Relaxed surfaces of Sm4RhSn4 (C2/m)

Miller indices refer to the conventional cell with roughly a = 11.3 Å, b = 4.5 Å, c = 19.1 Å, beta = 105.0°. A slab's termination, or an adsorbate's site, needn't be the most stable one. Unless it was free, the lattice is the bulk crystal's, which may come from another functional.

A (20-1) slab (4 Rh, 16 Sm and 16 Sn atoms), relaxed in PBEsol:
36
Lattice="4.5125 0 0 2.2563 18.3824 0 0 0 24.9119" pbc="T T F"
Sm 2.256 15.186 8.053
Sm 4.513 1.151 8.206
Sm 2.256 10.825 8.156
Sn 4.512 8.728 8.439
Sn 4.512 17.361 8.41
Sm 4.513 5.652 8.461
Sn 4.513 13.015 8.497
Sn 2.257 3.278 8.654
Rh 2.256 7.607 9.248
Rh 4.512 10.883 10.224
Sn 4.513 15.158 10.509
Sn 2.256 1.043 10.679
Sn 2.256 5.374 10.738
Sm 2.256 12.908 10.954
Sn 2.256 9.69 11.088
Sm 2.256 17.272 11.107
Sm 4.513 3.15 11.275
Sm 4.512 7.419 11.582
Sm 4.513 10.741 13.33
Sm 4.512 15.011 13.637
Sm 2.256 0.889 13.805
Sn 2.257 8.471 13.824
Sm 2.256 5.252 13.958
Sn 2.256 12.786 14.174
Sn 2.256 17.118 14.232
Sn 4.512 3.002 14.403
Rh 4.513 7.277 14.688
Rh 2.256 10.553 15.664
Sn 2.256 14.883 16.258
Sn 4.512 5.145 16.415
Sn 4.513 0.799 16.502
Sn 4.513 9.432 16.473
Sm 4.512 12.508 16.451
Sm 4.512 17.01 16.706
Sm 2.257 7.335 16.756
Sm 2.257 2.974 16.859

A (001) slab (2 Rh, 8 Sm and 8 Sn atoms), relaxed in PBEsol with the first 8 atoms held:
18
Lattice="4.5125 0 0 2.2563 5.6213 0 0 0 31.6005" pbc="T T F"
Sm 2.256 2.252 12.045
Sn 2.256 5.33 12.078
Sn 4.513 1.756 14.226
Sm 4.513 4.862 14.234
Sm 2.256 2.253 16.525
Sn 2.256 5.507 16.462
Sm 4.513 4.726 18.502
Rh 4.513 1.623 18.552
Sn 2.256 5.614 7.583
Sm 2.256 2.326 7.787
Sn 4.513 1.736 9.878
Sm 4.513 4.857 9.861
Sn 2.256 2.391 19.695
Sn 2.256 5.44 20.624
Rh 2.256 0.527 21.816
Sm 4.513 3.129 21.841
Sm 4.513 0.005 23.743
Sn 2.256 2.32 23.864

A (10-1) slab (4 Rh, 16 Sm and 16 Sn atoms), relaxed in PBEsol:
36
Lattice="4.5125 0 0 0 19.4339 0 0 0 25.9413" pbc="T T F"
Sn 0 12.445 7.879
Sm 2.256 14.733 7.905
Sn 0 16.789 8.83
Sn 2.256 8.771 9.076
Sm 0 6.681 9.241
Rh 0 10.107 9.22
Sm 2.256 18.969 9.165
Sn 0 1.509 10.137
Sm 2.256 11.803 10.124
Sn 0 14.142 10.266
Sm 2.256 3.893 10.603
Sm 2.256 16.05 11.43
Sn 0 18.244 11.532
Sn 2.256 6.957 11.641
Rh 0 5.533 11.818
Sm 0 9.223 11.825
Sm 2.256 0.689 12.641
Sn 0 2.967 12.689
Sn 2.256 10.959 13.252
Sm 0 13.237 13.301
Sm 2.256 4.703 14.116
Rh 2.256 8.393 14.124
Sn 0 6.969 14.3
Sn 2.256 15.116 14.409
Sm 0 17.31 14.511
Sm 0 10.033 15.338
Sn 2.256 19.218 15.675
Sm 0 2.122 15.817
Sn 2.256 12.416 15.804
Rh 2.256 3.819 16.721
Sm 2.256 7.245 16.7
Sm 0 14.391 16.776
Sn 0 5.155 16.865
Sn 2.256 16.571 17.111
Sm 0 18.626 18.036
Sn 2.256 1.481 18.062

A (100) slab (4 Rh, 16 Sm and 16 Sn atoms), relaxed in PBEsol with the first 14 atoms held:
36
Lattice="4.5125 0 0 0 19.0091 0 0 0 26.5793" pbc="T T F"
Sm 2.256 0.813 11.308
Sn 0 17.587 11.39
Sm 0 7.858 12.089
Rh 2.256 9.978 12.176
Rh 0 13.373 12.375
Sm 2.256 15.494 12.462
Sm 0 3.529 13.243
Sn 2.256 5.764 13.162
Sn 2.256 12.483 13.418
Sn 2.256 1.574 14.29
Sn 2.256 8.406 14.393
Sm 0 18.379 14.393
Sm 0 10.579 14.622
Sm 0 14.22 15.361
Sn 0 4.366 7.722
Sm 2.256 2.157 7.831
Sn 0 0.12 8.725
Sn 0 6.952 9.017
Sm 2.256 16.932 9.033
Sm 2.256 9.063 9.511
Sm 2.256 5.025 10.106
Sn 0 14.971 10.092
Sn 0 2.772 10.203
Sm 2.256 12.826 10.286
Sn 0 10.842 11.048
Sm 0 6.49 15.585
Sn 2.256 16.422 15.571
Sn 2.256 4.26 15.848
Sn 2.256 12.301 16.574
Sm 0 2.209 16.698
Sn 2.256 0.019 16.936
Rh 0 11.117 17.357
Sm 2.256 9.416 17.562
Rh 2.256 14.751 17.674
Sm 0 16.668 17.899
Sn 0 13.51 18.619
